Relaxed structures: P63/mcm Ti5Si3(10-10) on Fm-3m Au(100)

2 cells of Ti5Si3(10-10) on 9 of Au(100), with [1-21-3] along [011]; the film is strained by +3.9% and −3.6% in the plane and +0.5% along its normal. The learned potential PET-MAD placed the film on the substrate, for up to three pairs of terminations. DFT then relaxed up to 6 Å on each side of the interface, with the rest of the substrate held and the rest of the film rigid, and the same atoms of each slab alone.

The interface (54 Au, 24 Si and 40 Ti atoms), relaxed in r2SCAN+rVV10:
118
Lattice="-8.722 0 0 -2.9074 -8.722 0 0 0 38.4" pbc="T T F"
Au -10.173 -7.274 7.467
Au -7.266 -7.274 7.467
Au -4.358 -7.274 7.467
Au -10.173 -4.367 7.467
Au -7.266 -4.367 7.467
Au -4.358 -4.367 7.467
Au -7.266 -1.46 7.467
Au -4.358 -1.46 7.467
Au -1.451 -1.46 7.467
Au -8.721 -5.822 9.504
Au -5.814 -5.822 9.504
Au -2.906 -5.822 9.504
Au -8.721 -2.915 9.504
Au -5.814 -2.915 9.504
Au -2.906 -2.915 9.504
Au -8.721 -0.007 9.504
Au -5.814 -0.007 9.504
Au -2.906 -0.007 9.504
Au -10.169 -7.265 11.571
Au -7.262 -7.265 11.571
Au -4.354 -7.265 11.571
Au -10.169 -4.358 11.571
Au -7.262 -4.358 11.571
Au -4.354 -4.358 11.571
Au -7.262 -1.451 11.571
Au -4.354 -1.451 11.571
Au -1.447 -1.451 11.571
Au -8.694 -8.708 13.586
Au -5.803 -8.706 13.605
Au -2.939 -8.72 13.61
Au -8.672 -5.803 13.615
Au -5.802 -5.818 13.613
Au -2.919 -5.825 13.594
Au -5.822 -2.914 13.64
Au -2.88 -2.898 13.634
Au -8.711 -2.905 13.668
Au -10.169 -7.266 15.558
Au -10.165 -4.443 15.626
Au -7.247 -1.36 15.614
Au -4.331 -1.409 15.65
Au -7.191 -7.248 15.716
Au -4.355 -4.396 15.652
Au -1.514 -1.364 15.738
Au -4.426 -7.284 15.76
Au -7.176 -4.446 15.77
Au -8.707 -2.877 17.478
Au -8.724 -8.239 17.748
Au -2.851 -6.226 17.737
Au -2.926 -3.357 17.788
Au -5.769 -2.363 17.804
Au -3.049 -0.403 18.048
Au -8.784 -5.488 18.065
Au -5.589 -5.281 18.093
Au -8.611 -0.259 18.055
Ti -4.359 -7.574 19.704
Ti -7.22 -6.889 19.706
Ti -7.237 -3.459 19.713
Ti -1.453 -2.275 19.704
Ti -10.156 -7.229 19.979
Ti -4.342 -2.869 20.049
Ti -2.896 -4.978 20.094
Ti -5.791 -0.761 20.105
Si -5.409 -5.261 20.615
Si -9.131 -4.864 20.592
Si -8.279 -0.871 20.59
Si -3.272 -0.482 20.597
Si -8.363 -7.442 21.903
Si -3.228 -7.017 21.903
Si -2.519 -3.067 21.917
Si -6.161 -2.675 21.921
Ti -5.796 -7.234 22.286
Ti -7.265 -5.069 22.336
Ti -8.702 -2.868 22.259
Ti -1.42 -0.671 22.335
Ti -10.185 -5.549 22.886
Ti -4.301 -4.547 22.88
Ti -4.379 -1.192 22.88
Ti -7.219 -0.19 22.885
Ti -3.533 -7.271 24.441
Ti -8.055 -7.191 24.442
Si -5.873 -5.726 24.459
Si -8.627 -4.359 24.459
Ti -6.436 -2.916 24.452
Ti -2.245 -2.822 24.451
Si -8.777 -1.379 24.459
Si -2.808 -0.014 24.459
Ti -10.16 -5.557 26.092
Ti -4.332 -4.542 26.087
Ti -4.346 -1.196 26.092
Ti -7.239 -0.181 26.087
Ti -5.793 -7.231 26.604
Ti -7.248 -5.05 26.576
Ti -8.701 -2.87 26.604
Ti -1.433 -0.689 26.576
Si -8.296 -7.462 26.993
Si -3.291 -7 26.993
Si -2.482 -3.101 26.993
Si -6.199 -2.639 26.993
Si -5.396 -5.291 28.369
Si -9.095 -4.809 28.373
Si -8.303 -0.93 28.369
Si -3.281 -0.448 28.373
Ti -10.155 -7.232 28.748
Ti -4.341 -2.871 28.748
Ti -2.885 -5.05 28.81
Ti -5.792 -0.689 28.81
Ti -4.32 -7.763 29.312
Ti -7.263 -6.699 29.311
Ti -7.227 -3.401 29.312
Ti -1.449 -2.338 29.311
Ti -9.464 -5.05 30.808
Ti -5.034 -5.043 30.804
Ti -7.942 -0.682 30.804
Ti -3.65 -0.689 30.808
Si -8.849 -7.771 30.939
Si -2.739 -6.682 30.937
Si -3.034 -3.41 30.939
Si -5.646 -2.321 30.937

The strained slab of P63/mcm Ti5Si3(10-10) alone (24 Si and 40 Ti atoms), relaxed in r2SCAN+rVV10:
64
Lattice="-8.722 0 0 -2.9074 -8.722 0 0 0 25.6" pbc="T T F"
Ti -4.242 -7.678 7.249
Ti -7.346 -6.783 7.249
Ti -7.149 -3.317 7.249
Ti -1.532 -2.422 7.249
Ti -10.154 -7.231 7.658
Si -5.399 -5.293 7.738
Ti -2.887 -5.051 7.712
Si -9.097 -4.809 7.739
Ti -4.339 -2.87 7.657
Si -8.306 -0.931 7.736
Ti -5.794 -0.69 7.713
Si -3.282 -0.447 7.739
Si -8.344 -7.458 9.454
Si -3.242 -7.006 9.454
Si -2.529 -3.097 9.454
Si -6.149 -2.645 9.454
Ti -5.793 -7.231 9.677
Ti -7.247 -5.051 9.693
Ti -8.7 -2.87 9.677
Ti -1.433 -0.69 9.693
Ti -10.138 -5.525 10.253
Ti -4.356 -4.578 10.252
Ti -4.323 -1.164 10.253
Ti -7.264 -0.217 10.251
Ti -3.544 -7.266 11.918
Ti -8.042 -7.196 11.918
Si -5.887 -5.719 11.88
Si -8.607 -4.383 11.881
Ti -6.451 -2.906 11.918
Ti -2.227 -2.835 11.918
Si -8.794 -1.358 11.88
Si -2.792 -0.022 11.881
Ti -10.16 -5.558 13.528
Ti -4.331 -4.543 13.523
Ti -4.345 -1.196 13.528
Ti -7.239 -0.181 13.523
Ti -5.793 -7.232 14.039
Ti -7.247 -5.05 14.011
Ti -8.7 -2.87 14.039
Ti -1.433 -0.689 14.011
Si -8.296 -7.463 14.428
Si -3.291 -7 14.429
Si -2.481 -3.102 14.428
Si -6.198 -2.639 14.429
Si -5.396 -5.292 15.804
Si -9.095 -4.809 15.808
Si -8.303 -0.931 15.804
Si -3.28 -0.448 15.808
Ti -10.155 -7.232 16.184
Ti -2.884 -5.051 16.246
Ti -4.34 -2.871 16.184
Ti -5.792 -0.69 16.246
Ti -4.319 -7.763 16.748
Ti -7.263 -6.7 16.747
Ti -7.227 -3.402 16.748
Ti -1.448 -2.339 16.747
Ti -9.464 -5.051 18.243
Ti -5.033 -5.043 18.239
Ti -7.941 -0.682 18.239
Ti -3.649 -0.69 18.243
Si -8.848 -7.771 18.374
Si -2.738 -6.682 18.373
Si -3.033 -3.41 18.374
Si -5.645 -2.321 18.373

The interface (54 Au, 24 Si and 40 Ti atoms), relaxed in r2SCAN+rVV10:
118
Lattice="-8.722 0 0 -2.9074 -8.722 0 0 0 38.4" pbc="T T F"
Au -10.173 -7.274 7.379
Au -7.266 -7.274 7.379
Au -4.358 -7.274 7.379
Au -10.173 -4.367 7.379
Au -7.266 -4.367 7.379
Au -4.358 -4.367 7.379
Au -7.266 -1.46 7.379
Au -4.358 -1.46 7.379
Au -1.451 -1.46 7.379
Au -8.721 -5.822 9.416
Au -5.814 -5.822 9.416
Au -2.906 -5.822 9.416
Au -8.721 -2.915 9.416
Au -5.814 -2.915 9.416
Au -2.906 -2.915 9.416
Au -8.721 -0.007 9.416
Au -5.814 -0.007 9.416
Au -2.906 -0.007 9.416
Au -10.169 -7.265 11.484
Au -7.262 -7.265 11.484
Au -4.354 -7.265 11.484
Au -10.169 -4.358 11.484
Au -7.262 -4.358 11.484
Au -4.354 -4.358 11.484
Au -7.262 -1.451 11.484
Au -4.354 -1.451 11.484
Au -1.447 -1.451 11.484
Au -11.605 -8.705 13.521
Au -8.689 -8.719 13.53
Au -8.7 -5.809 13.53
Au -2.913 -5.811 13.53
Au -8.73 -2.916 13.521
Au -5.8 -2.893 13.534
Au -2.924 -2.902 13.531
Au -2.906 -0.006 13.533
Au -5.807 -5.81 13.551
Au -1.454 -1.472 15.546
Au -7.248 -1.427 15.547
Au -10.077 -7.234 15.578
Au -4.354 -7.245 15.563
Au -7.259 -4.377 15.564
Au -1.535 -4.387 15.579
Au -7.181 -7.295 15.66
Au -4.431 -4.325 15.662
Au -4.351 -1.448 15.696
Au -11.574 -8.66 17.524
Au -8.757 -2.958 17.524
Au -5.995 -2.487 17.789
Au -2.704 -0.419 17.792
Au -8.631 -8.367 17.853
Au -2.974 -3.26 17.855
Au -4.317 -5.911 17.992
Au -10.162 -5.812 18.012
Au -7.287 -5.715 17.992
Si -6.88 -8.173 19.598
Si -10.481 -7.829 19.566
Si -9.844 -3.794 19.566
Si -4.725 -3.448 19.599
Ti -4.319 -8.001 19.943
Ti -7.285 -3.622 19.943
Ti -8.709 -1.45 19.866
Ti -5.802 -5.811 20.151
Ti -8.679 -6.269 20.419
Ti -2.926 -5.353 20.417
Ti -2.905 -1.883 20.461
Ti -5.791 -1.018 20.459
Ti -10.761 -8.034 22.061
Ti -6.635 -7.944 22.083
Si -4.355 -6.538 22.105
Si -7.248 -5.084 22.106
Ti -4.969 -3.678 22.083
Ti -9.563 -3.588 22.061
Si -7.37 -2.11 22.066
Si -1.325 -0.79 22.066
Ti -8.726 -6.312 23.717
Ti -2.875 -5.31 23.715
Ti -2.905 -1.941 23.699
Ti -5.788 -0.959 23.697
Ti -4.348 -8.009 24.239
Ti -5.801 -5.811 24.152
Ti -7.253 -3.613 24.239
Ti -8.709 -1.45 24.203
Si -6.866 -8.209 24.609
Si -10.551 -7.775 24.609
Si -9.773 -3.848 24.609
Si -4.736 -3.414 24.609
Si -3.957 -6.027 26.002
Si -7.643 -5.593 26.005
Si -6.864 -1.666 26.002
Si -1.829 -1.232 26.005
Ti -8.708 -7.99 26.414
Ti -10.163 -5.81 26.375
Ti -2.893 -3.629 26.414
Ti -4.348 -1.449 26.375
Ti -2.906 -8.491 26.904
Ti -5.785 -7.492 26.905
Ti -5.814 -4.13 26.904
Ti -8.692 -3.131 26.905
Si -7.335 -8.641 28.534
Si -10.082 -7.34 28.532
Ti -7.865 -5.837 28.504
Ti -3.736 -5.785 28.503
Si -1.52 -4.28 28.534
Si -4.267 -2.979 28.532
Ti -2.051 -1.476 28.504
Ti -6.643 -1.424 28.503
Ti -2.899 -8.476 30.193
Ti -5.803 -7.494 30.195
Ti -5.807 -4.115 30.193
Ti -8.711 -3.133 30.195
Ti -10.169 -5.811 30.634
Ti -4.354 -1.45 30.634
Ti -8.709 -7.988 30.655
Ti -2.894 -3.627 30.655
Si -3.956 -5.976 31.059
Si -7.66 -5.63 31.06
Si -6.864 -1.615 31.059
Si -1.846 -1.268 31.06

The strained slab of P63/mcm Ti5Si3(10-10) alone (24 Si and 40 Ti atoms), relaxed in r2SCAN+rVV10:
64
Lattice="-8.722 0 0 -2.9074 -8.722 0 0 0 25.6" pbc="T T F"
Si -6.858 -8.187 7.032
Si -10.55 -7.797 7.032
Si -9.766 -3.825 7.032
Si -4.736 -3.435 7.032
Ti -5.798 -5.811 7.401
Ti -8.706 -1.45 7.401
Ti -4.343 -7.99 7.461
Ti -7.25 -3.629 7.46
Ti -8.71 -6.312 7.916
Ti -2.886 -5.307 7.915
Ti -2.895 -1.952 7.917
Ti -5.793 -0.947 7.915
Si -7.337 -2.08 9.55
Ti -10.795 -8.02 9.59
Ti -6.613 -7.963 9.591
Si -4.429 -6.442 9.55
Si -7.165 -5.18 9.55
Ti -4.981 -3.659 9.591
Ti -9.52 -3.603 9.591
Si -1.35 -0.818 9.55
Ti -8.712 -6.312 11.204
Ti -2.881 -5.312 11.204
Ti -2.897 -1.951 11.204
Ti -5.788 -0.951 11.204
Ti -4.343 -7.992 11.701
Ti -5.797 -5.812 11.684
Ti -7.25 -3.631 11.701
Ti -8.704 -1.451 11.684
Si -6.861 -8.21 12.105
Si -10.546 -7.776 12.106
Si -9.769 -3.849 12.105
Si -4.732 -3.415 12.106
Si -3.952 -6.028 13.498
Si -7.639 -5.594 13.501
Si -6.86 -1.667 13.498
Si -1.824 -1.233 13.501
Ti -8.703 -7.991 13.91
Ti -10.158 -5.811 13.872
Ti -2.889 -3.63 13.91
Ti -4.344 -1.45 13.872
Ti -2.902 -8.492 14.401
Ti -5.781 -7.493 14.401
Ti -5.809 -4.131 14.401
Ti -8.688 -3.132 14.401
Si -7.331 -8.642 16.03
Si -10.078 -7.341 16.029
Ti -7.861 -5.838 16
Ti -3.731 -5.786 15.999
Si -1.516 -4.281 16.03
Si -4.263 -2.98 16.029
Ti -2.046 -1.477 16
Ti -6.639 -1.425 15.999
Ti -2.895 -8.477 17.689
Ti -5.799 -7.495 17.692
Ti -5.802 -4.116 17.689
Ti -8.706 -3.134 17.692
Ti -10.164 -5.812 18.131
Ti -4.349 -1.451 18.131
Ti -8.704 -7.989 18.151
Ti -2.89 -3.628 18.151
Si -3.952 -5.976 18.555
Si -7.656 -5.63 18.556
Si -6.859 -1.615 18.555
Si -1.841 -1.27 18.556

The interface (54 Au, 24 Si and 40 Ti atoms), relaxed in r2SCAN+rVV10:
118
Lattice="-8.722 0 0 -2.9074 -8.722 0 0 0 38.4" pbc="T T F"
Au -10.173 -7.274 7.502
Au -7.266 -7.274 7.502
Au -4.358 -7.274 7.502
Au -10.173 -4.367 7.502
Au -7.266 -4.367 7.502
Au -4.358 -4.367 7.502
Au -7.266 -1.46 7.502
Au -4.358 -1.46 7.502
Au -1.451 -1.46 7.502
Au -8.721 -5.822 9.539
Au -5.814 -5.822 9.539
Au -2.906 -5.822 9.539
Au -8.721 -2.915 9.539
Au -5.814 -2.915 9.539
Au -2.906 -2.915 9.539
Au -8.721 -0.007 9.539
Au -5.814 -0.007 9.539
Au -2.906 -0.007 9.539
Au -10.169 -7.265 11.607
Au -7.262 -7.265 11.607
Au -4.354 -7.265 11.607
Au -10.169 -4.358 11.607
Au -7.262 -4.358 11.607
Au -4.354 -4.358 11.607
Au -7.262 -1.451 11.607
Au -4.354 -1.451 11.607
Au -1.447 -1.451 11.607
Au -11.622 -8.717 13.644
Au -5.808 -8.649 13.623
Au -2.902 -5.809 13.631
Au -8.711 -2.971 13.622
Au -2.901 -2.905 13.647
Au -8.726 -8.684 13.66
Au -8.666 -5.814 13.723
Au -5.854 -5.806 13.727
Au -5.792 -2.939 13.662
Au -7.305 -1.595 15.601
Au -1.446 -1.452 15.583
Au -4.301 -1.298 15.607
Au -10.198 -7.2 15.654
Au -4.328 -4.424 15.665
Au -4.465 -7.221 15.784
Au -10.05 -4.403 15.777
Au -7.245 -7.176 16.016
Au -7.271 -4.434 16.029
Au -2.78 -2.885 17.505
Au -0.104 -0.033 17.503
Au -5.669 -2.849 17.568
Au -5.94 -0.022 17.561
Au -2.889 -5.817 17.783
Au -5.925 -6.291 18.466
Au -8.573 -5.358 18.463
Au -8.666 -2.558 18.505
Au -2.922 -0.364 18.508
Si -4.357 -2.32 19.616
Si -7.232 -0.605 19.613
Ti -7.866 -7.856 19.831
Ti -3.797 -7.882 19.85
Si -10.283 -6.514 19.806
Si -4.215 -5.132 19.807
Ti -6.632 -3.796 19.826
Ti -1.977 -3.763 19.848
Ti -8.679 -1.954 21.333
Ti -2.91 -0.971 21.334
Ti -5.788 -6.305 21.434
Ti -8.71 -5.343 21.434
Ti -5.796 -1.462 21.705
Ti -10.161 -8.014 21.858
Ti -2.888 -5.824 21.898
Ti -4.337 -3.634 21.86
Si -3.964 -8.256 22.304
Si -7.629 -7.805 22.313
Si -6.869 -3.843 22.311
Si -1.811 -3.39 22.303
Si -9.771 -6.064 23.708
Si -4.727 -5.584 23.708
Si -3.98 -1.658 23.657
Si -7.611 -1.267 23.657
Ti -5.791 -7.998 24.118
Ti -7.249 -5.824 24.081
Ti -8.707 -3.65 24.118
Ti -1.434 -1.463 24.073
Ti -8.71 -8.509 24.606
Ti -2.885 -7.52 24.606
Ti -2.89 -4.127 24.605
Ti -5.787 -3.139 24.605
Si -4.433 -8.678 26.226
Si -7.159 -7.329 26.226
Ti -9.519 -5.811 26.226
Ti -4.977 -5.838 26.227
Si -7.34 -4.317 26.226
Si -1.344 -2.968 26.226
Ti -7.884 -1.477 26.227
Ti -3.704 -1.45 26.226
Ti -8.704 -8.492 27.828
Ti -2.883 -7.525 27.828
Ti -2.889 -4.13 27.828
Ti -5.791 -3.164 27.828
Ti -5.796 -8.008 28.368
Ti -7.247 -5.826 28.429
Ti -8.703 -3.647 28.368
Ti -1.432 -1.465 28.429
Si -9.793 -6.047 28.708
Si -4.702 -5.609 28.708
Si -3.978 -1.686 28.708
Si -7.609 -1.248 28.708
Si -3.972 -8.213 30.264
Si -7.619 -7.798 30.262
Si -6.879 -3.852 30.264
Si -1.804 -3.437 30.262
Ti -10.155 -8.008 30.432
Ti -4.341 -3.647 30.432
Ti -2.886 -5.825 30.522
Ti -5.794 -1.464 30.522
Ti -5.746 -6.248 30.913
Ti -8.754 -5.4 30.913
Ti -8.653 -1.887 30.913
Ti -2.939 -1.039 30.913

The strained slab of P63/mcm Ti5Si3(10-10) alone (24 Si and 40 Ti atoms), relaxed in r2SCAN+rVV10:
64
Lattice="-8.722 0 0 -2.9074 -8.722 0 0 0 25.6" pbc="T T F"
Si -10.333 -6.369 7.183
Si -4.162 -5.279 7.183
Si -4.519 -2.008 7.184
Si -7.069 -0.918 7.183
Ti -7.989 -7.977 7.336
Ti -3.599 -8.033 7.336
Ti -6.506 -3.672 7.336
Ti -2.175 -3.616 7.336
Ti -5.778 -6.35 8.821
Ti -8.717 -5.299 8.821
Ti -8.685 -1.989 8.821
Ti -2.902 -0.938 8.821
Ti -10.155 -8.005 9.322
Ti -4.34 -3.644 9.322
Ti -2.886 -5.824 9.376
Ti -5.793 -1.463 9.376
Si -3.948 -8.248 9.773
Si -7.641 -7.76 9.773
Si -6.855 -3.887 9.773
Si -1.825 -3.399 9.773
Si -9.754 -6.063 11.152
Si -4.74 -5.586 11.153
Si -3.94 -1.702 11.153
Si -7.648 -1.225 11.153
Ti -7.247 -5.824 11.544
Ti -1.433 -1.463 11.544
Ti -5.794 -8.005 11.567
Ti -8.702 -3.644 11.567
Ti -8.703 -8.512 12.071
Ti -2.883 -7.499 12.072
Ti -2.889 -4.15 12.071
Ti -5.79 -3.138 12.072
Si -4.432 -8.678 13.69
Si -7.158 -7.329 13.691
Ti -9.518 -5.811 13.691
Ti -4.976 -5.838 13.691
Si -7.339 -4.317 13.69
Si -1.343 -2.968 13.691
Ti -7.884 -1.477 13.691
Ti -3.703 -1.45 13.691
Ti -8.703 -8.492 15.292
Ti -2.882 -7.525 15.293
Ti -2.888 -4.131 15.292
Ti -5.79 -3.164 15.293
Ti -5.795 -8.008 15.832
Ti -8.703 -3.647 15.832
Ti -7.246 -5.826 15.894
Ti -1.431 -1.465 15.894
Si -9.792 -6.047 16.172
Si -4.701 -5.609 16.172
Si -3.977 -1.686 16.172
Si -7.608 -1.248 16.172
Si -3.971 -8.213 17.728
Si -7.618 -7.798 17.726
Si -6.878 -3.852 17.728
Si -1.803 -3.437 17.726
Ti -10.155 -8.009 17.897
Ti -4.34 -3.647 17.897
Ti -2.886 -5.825 17.987
Ti -5.793 -1.464 17.987
Ti -5.745 -6.248 18.377
Ti -8.753 -5.4 18.377
Ti -8.653 -1.887 18.377
Ti -2.938 -1.039 18.377
